Relaxed structures: amorphous B64Si36 oxynitride with 47% N

A learned potential made each cell by melting and quenching, and DFT then relaxed it at 0 K.

A cell of the glass, with its volume free (B27N27O30Si15), relaxed in r2SCAN+rVV10:
99
Lattice="10.4129 0 0 0 10.4129 0 0 0 10.4129" pbc="T T T"
O 9.373 0.822 0.019
Si 5.712 3.302 0.044
N 1.881 2.864 0.123
O 6.617 0.138 0.202
B 8.234 6.936 0.214
O 6.862 6.843 0.351
N 4.443 2.271 0.463
N 0.154 4.831 0.461
N 2.957 6.007 0.577
B 1.324 3.966 0.779
B 2.12 7.198 0.751
B 3.021 2.347 0.855
B 6.158 5.778 0.86
B 10.396 6.14 1.125
O 6.836 3.261 1.214
N 9.144 6.856 1.336
Si 9.653 0.695 1.596
B 6.509 10.404 1.564
B 4.463 1.48 1.714
N 1.017 7.025 1.698
B 2.836 5.365 1.875
O 9.969 9.55 1.93
O 1.985 4.316 1.98
O 0.415 1.644 2.154
N 3.114 1.716 2.166
O 7.284 9.425 2.177
N 5.495 0.723 2.336
N 6.193 5.373 2.301
Si 10.122 7.998 2.306
O 8.383 1.4 2.363
B 6.881 4.056 2.361
O 5.424 7.905 2.743
N 3.494 5.944 3.027
Si 1.714 1.489 3.074
Si 5.117 6.37 3.239
B 8.314 2.262 3.449
N 7.715 3.598 3.43
Si 6.65 8.689 3.494
O 1.543 0.098 3.924
Si 5.257 0.608 4.048
O 10.123 7.885 3.961
B 2.663 6.365 4.115
O 1.612 2.641 4.219
O 3.794 0.113 4.436
B 8.154 4.603 4.442
N 1.637 5.42 4.506
N 7.569 7.677 4.534
O 6.267 9.882 4.528
N 9.482 4.952 4.606
B 0.27 5.34 4.558
O 8.785 1.85 4.659
O 3.92 3.668 4.78
O 5.548 1.968 4.902
Si 2.297 3.886 4.926
O 2.985 7.452 4.885
B 2.516 10.339 4.874
N 5.289 6.682 4.971
B 6.753 6.565 5.065
Si 9.046 8.326 5.143
O 7.172 5.268 5.178
O 9.11 9.949 5.175
B 9.485 0.859 5.289
B 4.67 2.802 5.515
B 4.256 7.589 5.465
O 0.104 1.302 6.063
N 2.272 10.143 6.275
O 2.051 3.885 6.517
N 4.343 8.521 6.57
O 9.161 7.84 6.724
N 4.474 2.709 6.996
B 3.19 9.344 7.066
Si 1.111 0.673 7.167
O 6.722 7.37 7.565
Si 2.852 3.21 7.723
B 5.491 2.657 7.884
Si 5.259 8.003 7.94
Si 8.205 7.911 8.061
O 0.057 10.27 8.132
O 8.426 1.62 8.183
N 1.887 1.88 8.184
N 2.928 9.269 8.451
B 7.916 2.737 8.783
O 3.366 4.336 8.762
N 4.136 7.028 8.81
N 7.997 9.465 8.821
Si 9.132 0.329 8.914
N 6.386 2.788 8.868
O 5.59 9.225 8.985
B 3.189 8.057 9.172
O 8.746 7.008 9.324
N 8.676 3.743 9.353
B 6.732 9.735 9.501
B 1.766 1.645 9.646
Si 3.951 5.583 9.673
B 2.202 9.651 9.738
B 9.586 4.281 10.061
N 1.805 0.426 10.29
N 5.394 4.971 10.329
N 2.35 8.279 10.316

A cell of the glass, with its volume free (B26N26O30Si15), relaxed in r2SCAN+rVV10:
97
Lattice="10.5034 0 0 0 10.5034 0 0 0 10.5034" pbc="T T T"
N 10.091 4.573 0.124
B 0.145 3.126 0.235
B 2.487 2.432 0.32
Si 6.167 0.831 0.615
O 1.534 3.317 0.644
N 2.311 8.152 0.577
B 7.729 8.833 0.552
O 3.759 2.538 0.818
B 5.356 6.308 0.889
O 10.076 2.195 1.127
B 10.193 8.3 1.231
N 6.905 9.892 1.155
O 6.172 5.284 1.346
Si 0 5.419 1.547
B 3.467 7.952 1.491
O 8.729 8.704 1.564
B 1.862 8.957 1.742
N 4.554 7.045 1.829
N 5.81 1.927 1.895
N 10.323 7 1.903
N 0.536 9.374 1.949
B 4.49 2.524 1.955
B 9.184 1.822 2.051
O 8.109 2.628 2.376
N 3.092 8.944 2.5
Si 8.022 9.969 2.489
B 6.776 2.758 2.589
N 9.309 0.524 2.718
B 6.343 5.155 2.725
B 0.048 10.218 2.988
B 5.238 7.229 3.13
N 3.963 3.176 3.155
N 0.276 5.101 3.185
O 2.373 1.37 3.26
N 6.292 3.877 3.408
B 10.092 6.619 3.39
B 2.658 2.689 3.538
N 6.242 6.299 3.561
O 8.684 6.411 3.596
B 3.757 9.117 3.736
B 4.895 3.953 3.937
O 7.318 9.688 3.884
N 4.953 8.352 3.966
B 1.285 4.767 4.105
N 1.745 3.408 4.372
N 0.604 10.18 4.383
N 0.143 7.441 4.506
Si 2.085 0.437 4.587
Si 7.567 6.409 4.726
O 3.355 9.966 4.729
Si 6.268 8.932 4.87
O 4.524 4.783 5.004
N 1.903 5.719 5.019
B 1.272 6.987 5.238
O 7.159 7.762 5.541
Si 0.246 8.859 5.483
O 2.148 1.361 5.944
Si 3.283 5.319 5.943
Si 1.725 2.912 5.982
O 8.115 5.456 5.977
O 5.718 9.938 5.976
N 1.554 7.976 6.281
O 9.597 9.403 6.52
O 0.434 3.35 6.807
N 3.015 3.798 6.845
O 3.34 6.504 7.058
O 9.149 1.54 7.171
B 2.261 7.422 7.41
Si 8.248 5.542 7.604
Si 5.475 9.94 7.552
Si 9.701 0.039 7.697
B 3.754 3.136 7.717
Si 9.817 2.831 7.865
O 3.953 10.402 7.952
O 6.459 0.608 8.062
O 6.804 6.113 8.077
N 0.72 0.168 8.31
O 5.776 8.532 8.257
N 8.864 4.109 8.364
O 4.374 2.4 8.536
N 9.369 6.336 8.722
O 1.96 7.545 8.724
O 8.554 10.346 8.87
B 7.473 0.663 8.966
B 1.05 1.176 9.134
Si 6.456 7.328 9.087
Si 3.801 0.896 9.213
O 0.14 2.418 9.306
B 9.532 5.033 9.352
B 9.278 7.506 9.593
N 2.308 1.393 9.832
B 1.405 7.906 9.942
N 7.853 7.926 9.957
O 7.257 1.464 10.076
O 5.355 6.712 10.095
N 10.446 8.063 10.227
O 4.823 0.382 10.338

A cell of the glass, with its volume free (B27N27O30Si15), relaxed in r2SCAN+rVV10:
99
Lattice="10.9375 0 0 0 10.9375 0 0 0 10.9375" pbc="T T T"
B 7.315 0.646 0.039
B 4.785 5.158 0.438
B 3.174 8.085 0.398
O 0.048 0.174 0.548
O 2.419 2.147 0.539
Si 6.07 2.905 0.496
O 5.263 6.408 0.624
O 0.207 7.558 0.719
N 4.268 9.029 0.752
B 6.41 7.082 0.9
N 8.25 0.767 1.143
Si 9.538 10.597 1.104
N 3.702 4.708 1.233
O 4.825 2.277 1.396
Si 3.374 3.025 1.483
N 2.486 7.56 1.573
O 7.149 3.162 1.7
B 1.098 7.883 1.71
B 4.565 9.352 2.141
O 6.777 7.2 2.211
O 5.405 10.461 2.323
Si 7.892 1.874 2.397
B 3.24 4.987 2.575
O 9.739 9.991 2.583
B 3.291 7.409 2.781
O 0.697 8.553 2.843
N 2.737 3.639 3.006
O 9.232 2.391 3.111
N 4.093 8.525 3.228
O 3.337 6.129 3.326
B 10.741 9.452 3.356
B 5.954 0.018 3.525
B 6.836 6.872 3.548
N 6.977 1.014 3.608
B 1.486 3.474 3.563
B 9.843 3.339 3.909
O 7.514 5.736 3.912
N 0.295 3.412 3.982
N 6.377 7.82 4.545
O 9.045 4.152 4.675
Si 4.987 8.79 4.682
O 5.48 10.358 4.681
N 10.707 9.841 4.75
B 7.657 1.218 4.916
B 7.972 4.925 4.933
B 9.268 10.186 5.11
O 8.812 0.527 5.191
O 1.905 7.983 5.282
B 7.416 8.08 5.503
N 8.464 9.087 5.512
O 7.227 2.2 5.739
Si 0.666 8.901 5.86
O 4.259 8.527 6.116
N 7.419 4.802 6.311
B 9.076 8.019 6.318
N 7.917 7.199 6.517
N 10.44 7.871 6.578
Si 2.79 8.124 6.705
Si 7.314 3.228 6.993
B 7.585 5.96 7.141
N 1.631 9.339 7.293
O 2.113 4.465 7.512
O 10.687 5.693 7.577
B 10.883 7.015 7.635
B 3.12 5.4 7.704
N 2.763 6.811 7.781
O 4.381 5.004 8.033
N 6.071 2.915 8.14
N 8.366 2.688 8.27
Si 0.768 4.674 8.412
B 0.741 9.113 8.423
O 7.526 5.935 8.534
O 10.792 3.371 8.574
B 9.693 2.567 8.786
N 0.604 7.673 8.844
O 8.893 8.265 8.847
Si 4.824 3.72 8.933
B 7.118 2.373 9.002
B 2.047 6.974 9.128
N 10.718 9.955 9.067
O 3.479 2.863 9.214
O 1.537 1.05 9.337
O 9.865 1.512 9.637
Si 8.198 6.961 9.601
B 9.551 9.251 9.59
N 1.329 5.617 9.767
Si 0.149 0.492 9.876
N 4.071 0.373 9.983
Si 2.934 1.546 9.994
O 2.806 7.82 10.056
O 9.495 6.175 10.242
N 6.835 1.843 10.322
Si 0.101 6.686 10.299
N 5.47 4.206 10.496
Si 4.955 10.251 10.724
N 6.669 10.259 10.724
N 7.18 7.711 10.771
B 7.551 9.127 10.846
N 8.971 9.503 10.857

A cell of the glass, with its volume free (B27N27O30Si15), relaxed in r2SCAN+rVV10:
99
Lattice="11.1193 0 0 0 11.1193 0 0 0 11.1193" pbc="T T T"
B 4.913 3.146 0.12
B 4.267 7.789 0.146
N 8.961 2.275 0.24
N 0.722 2.027 0.315
Si 7.601 3.323 0.356
Si 1.339 3.663 0.55
B 0.559 7.233 0.588
Si 10.37 2.587 1.116
O 10.972 4.139 1.089
N 3.837 7.222 1.298
N 4.751 3.608 1.454
O 2.356 4.024 1.741
N 1.292 7.495 1.699
O 7.273 3.212 1.996
B 2.78 7.531 2.096
B 3.639 4.191 2.174
B 5.761 3.216 2.481
O 10.094 2.213 2.677
N 9.859 10.197 2.906
O 5.471 1.949 3.067
B 7.475 4.14 3.119
B 1.063 7.929 3.056
B 8.971 11.092 3.149
O 3.828 4.8 3.421
N 6.146 4.294 3.497
N 2.452 7.97 3.533
O 7.97 0.72 3.552
O 8.726 4.345 3.585
B 9.896 8.941 3.555
O 11.022 8.178 3.691
Si 9.798 3.16 3.959
B 5.054 5.018 4.038
O 8.756 8.431 4.19
B 5.384 1.647 4.359
O 0.077 3.741 4.466
B 7.87 1.48 4.722
O 4.126 1.402 4.893
O 5.243 5.81 5.134
Si 2.807 8.621 5.053
O 2.781 10.264 5.074
N 9.058 2.165 5.201
N 6.518 1.534 5.278
O 6.668 9.221 5.579
Si 8.149 8.537 5.654
N 4.369 8.314 5.822
Si 3.57 0.267 5.868
B 5.388 9.293 5.928
Si 0.599 4.066 5.969
O 0.527 5.677 6.117
O 1.606 8.173 6.079
B 9.823 2.052 6.449
N 2.078 3.434 6.386
Si 4.597 6.638 6.35
O 7.978 7.115 6.377
O 5.053 10.686 6.435
O 3.075 6.136 6.552
N 9.104 9.495 6.7
Si 6.245 0.861 6.821
B 2.367 2.271 6.825
Si 1.593 6.705 6.77
B 8.898 10.894 6.928
N 9.977 0.747 7.047
N 10.528 3.267 6.964
O 7.623 0.196 7.234
N 2.79 1.004 7.168
B 8.552 6.779 7.579
B 9.95 8.874 7.705
N 5.418 6.437 7.833
O 5.59 1.684 8.026
B 6.476 5.446 8.076
N 9.74 7.485 8.071
B 10.063 3.705 8.199
O 6.11 4.141 8.327
N 7.884 5.711 8.263
O 1.216 6.803 8.332
Si 10.901 0.226 8.43
O 10.838 9.701 8.376
B 2.594 0.464 8.573
O 10.293 5.024 8.886
N 9.028 3.108 9
N 1.287 0.796 9.082
B 4.604 6.434 9.109
Si 10.902 6.657 9.065
N 3.576 10.795 9.133
Si 5.539 2.889 9.165
O 3.586 5.536 9.247
Si 8.567 4.751 9.525
N 10.226 0.959 9.79
B 3.17 4.394 9.839
B 9.335 2.06 9.979
N 4.072 3.265 10.018
O 4.901 7.299 10.099
B 3.826 10.014 10.129
B 0.496 1.262 10.238
O 1.867 4.342 10.295
N 6.209 2.613 10.731
N 10.979 7.004 10.654
N 7.915 4.876 10.996
O 4.108 9.242 11.104

A cell of the glass, with its volume free (B26N26O30Si15), relaxed in r2SCAN+rVV10:
97
Lattice="10.4082 0 0 0 10.4082 0 0 0 10.4082" pbc="T T T"
O 8.834 2.22 0.173
O 3.343 5.727 0.295
Si 6.014 3.162 0.387
O 4.412 3.394 0.426
N 0.444 5.397 0.408
O 4.554 7.701 0.591
Si 10.241 6.979 0.854
Si 4.564 9.301 0.901
B 3.787 6.7 1.129
O 7.795 0.38 1.221
B 8.587 1.539 1.346
O 3.083 9.627 1.422
Si 1.468 9.403 1.48
B 0.7 4.651 1.61
N 8.807 6.793 1.615
O 0.968 7.875 1.66
O 6.441 2.63 1.84
O 0.518 3.322 1.799
N 5.753 9.549 2.098
B 7.131 10.021 2.081
O 3.471 6.682 2.482
N 9.131 1.894 2.644
O 1.074 5.416 2.696
O 2.821 1.624 2.867
B 10.333 2.712 2.867
Si 8.217 7.381 2.945
N 1.217 10.173 3.015
B 6.245 3.16 3.103
O 3.287 4.191 3.28
N 6.562 6.993 3.341
N 7.722 9.267 3.252
Si 2.527 5.631 3.355
B 6.495 5.635 3.435
B 2.397 0.471 3.464
N 6.767 4.401 3.472
Si 6.071 8.609 3.496
Si 3.668 2.684 3.734
N 5.359 2.458 3.981
B 8.841 9.221 4.197
B 0.614 9.586 4.226
N 0.214 2.576 4.309
Si 9.234 1.517 4.35
N 9.126 7.77 4.374
O 3.082 0.049 4.602
N 9.708 10.222 4.622
O 5.357 8.911 4.856
N 2.349 6.142 4.981
N 1.406 8.673 5.031
B 2.697 9.324 5.251
O 3.588 2.604 5.389
B 4.973 2.841 5.351
B 2.314 7.529 5.389
B 0.609 3.029 5.628
N 8.209 2.013 5.657
B 9.069 7.352 5.66
O 1.469 4.045 5.91
B 2.468 4.966 5.915
O 8.221 4.813 6.05
N 3.407 8.306 6.02
B 4.849 8.319 6.023
Si 7.42 3.407 6.377
N 5.673 3.565 6.365
O 0.045 2.295 6.705
O 3.582 4.872 6.694
B 9.147 1.849 6.886
N 8.81 7.119 6.9
N 5.822 8.089 7.067
B 4.779 4.425 7.207
O 5.294 0.034 7.568
Si 8.642 5.176 7.675
Si 7.36 7.523 7.726
B 6.176 9.381 7.66
N 8.606 1.053 8.016
N 8.043 3.486 8.005
B 8.677 10.036 8.205
N 10.208 5.112 8.266
N 7.497 9.2 8.257
O 9.959 9.526 8.327
N 7.311 6.029 8.508
O 3.787 1.948 8.566
N 5.046 4.824 8.593
Si 4.202 0.382 8.706
O 2.723 10.065 8.738
B 2.573 2.453 9.004
Si 8.021 2.197 9.12
O 2.473 3.809 9.158
B 6.359 5.172 9.163
O 1.561 1.636 9.423
B 1.697 0.273 9.453
B 0.16 5.099 9.496
B 0.001 9.015 9.519
O 6.47 2.081 9.677
Si 3.817 4.499 9.771
O 10.007 7.774 9.861
O 4.914 10.252 10.069
N 0.87 9.858 10.335
O 6.666 4.622 10.406

A cell of the glass, with its volume free (B27N27O30Si15), relaxed in r2SCAN+rVV10:
99
Lattice="10.6094 0 0 0 10.6094 0 0 0 10.6094" pbc="T T T"
N 8.256 3.136 0.112
O 3.59 9.829 0.079
O 9.519 7.682 0.248
Si 0.217 8.689 0.412
B 8.978 10.53 0.374
Si 1.852 1.82 0.501
O 0.564 2.814 0.478
Si 10.553 6.412 0.458
O 3.287 2.552 0.65
B 8.556 4.404 0.826
N 7.812 0.631 0.866
N 9.912 4.902 0.871
O 3.804 7.041 0.903
B 8.123 2.056 1.066
B 0.419 4.023 1.069
N 10.189 10.101 1.102
N 1.07 7.47 1.354
O 7.546 5.022 1.472
O 5.896 9.727 1.521
Si 4.28 10.004 1.587
B 4.119 2.273 1.73
O 1.415 4.594 1.808
O 1.682 1.024 1.909
B 6.981 10.52 1.916
Si 2.683 7.479 1.988
O 4.323 0.966 2.104
Si 0.492 0.078 2.386
O 8.49 2.425 2.364
O 4.717 3.323 2.366
N 3.32 8.979 2.657
B 7.491 5.451 2.794
O 2.732 6.335 3.166
N 7.393 0.07 3.259
Si 1.867 4.979 3.307
O 6.327 5.101 3.45
N 8.524 6.111 3.466
N 10.106 0.626 3.639
Si 8.552 1.312 3.575
N 1.148 9.606 3.582
O 2.574 3.599 3.742
Si 5.457 3.793 3.744
B 2.548 9.363 3.881
N 6.311 2.405 4.3
B 0.111 10.191 4.377
O 0.805 5.211 4.523
B 9.054 6.655 4.484
B 7.005 10.033 4.545
O 8.581 2.146 5.005
B 7.447 2.89 5.119
O 5.79 10.435 5.126
N 3.579 1.569 5.184
Si 3.132 3.261 5.222
N 7.932 9.249 5.183
Si 5.328 1.357 5.326
N 4.619 4.098 5.293
N 2.925 9.725 5.273
B 2.602 0.542 5.421
N 9.652 7.41 5.501
B 9.115 8.778 5.496
O 10.344 9.813 5.682
B 0.917 4.8 5.845
O 7.303 3.968 5.945
N 1.436 0.895 6.267
N 1.899 3.801 6.288
B 0.204 0.239 6.561
Si 5.776 3.804 6.596
B 10.457 6.897 6.577
B 3.101 9.269 6.65
N 0.092 5.482 6.803
N 5.765 2.045 6.891
O 3.521 8.019 6.968
B 2.359 0.959 7.455
O 0.371 7.818 7.468
O 10.024 0.565 7.582
B 1.88 3.255 7.618
N 7.143 0.017 7.695
B 6.795 1.482 7.7
B 6.384 9.49 7.78
N 2.884 10.247 7.825
O 2.697 2.174 7.957
N 5.607 4.657 7.978
B 4.408 7.883 8.033
N 5.676 8.455 8.035
Si 8.625 0.502 8.395
Si 10.581 4.93 8.427
N 7.913 2.063 8.473
O 1.067 3.724 8.59
O 9.132 4.242 8.746
B 0.75 7.583 8.778
B 5.516 5.2 9.115
O 3.833 7.266 9.142
B 8.418 3.17 9.278
N 0.474 6.273 9.395
Si 2.429 9.951 9.494
N 1.174 8.765 9.574
O 9.072 10.222 9.658
O 1.688 0.756 9.917
O 5.317 5.79 10.259
B 4.301 6.756 10.31
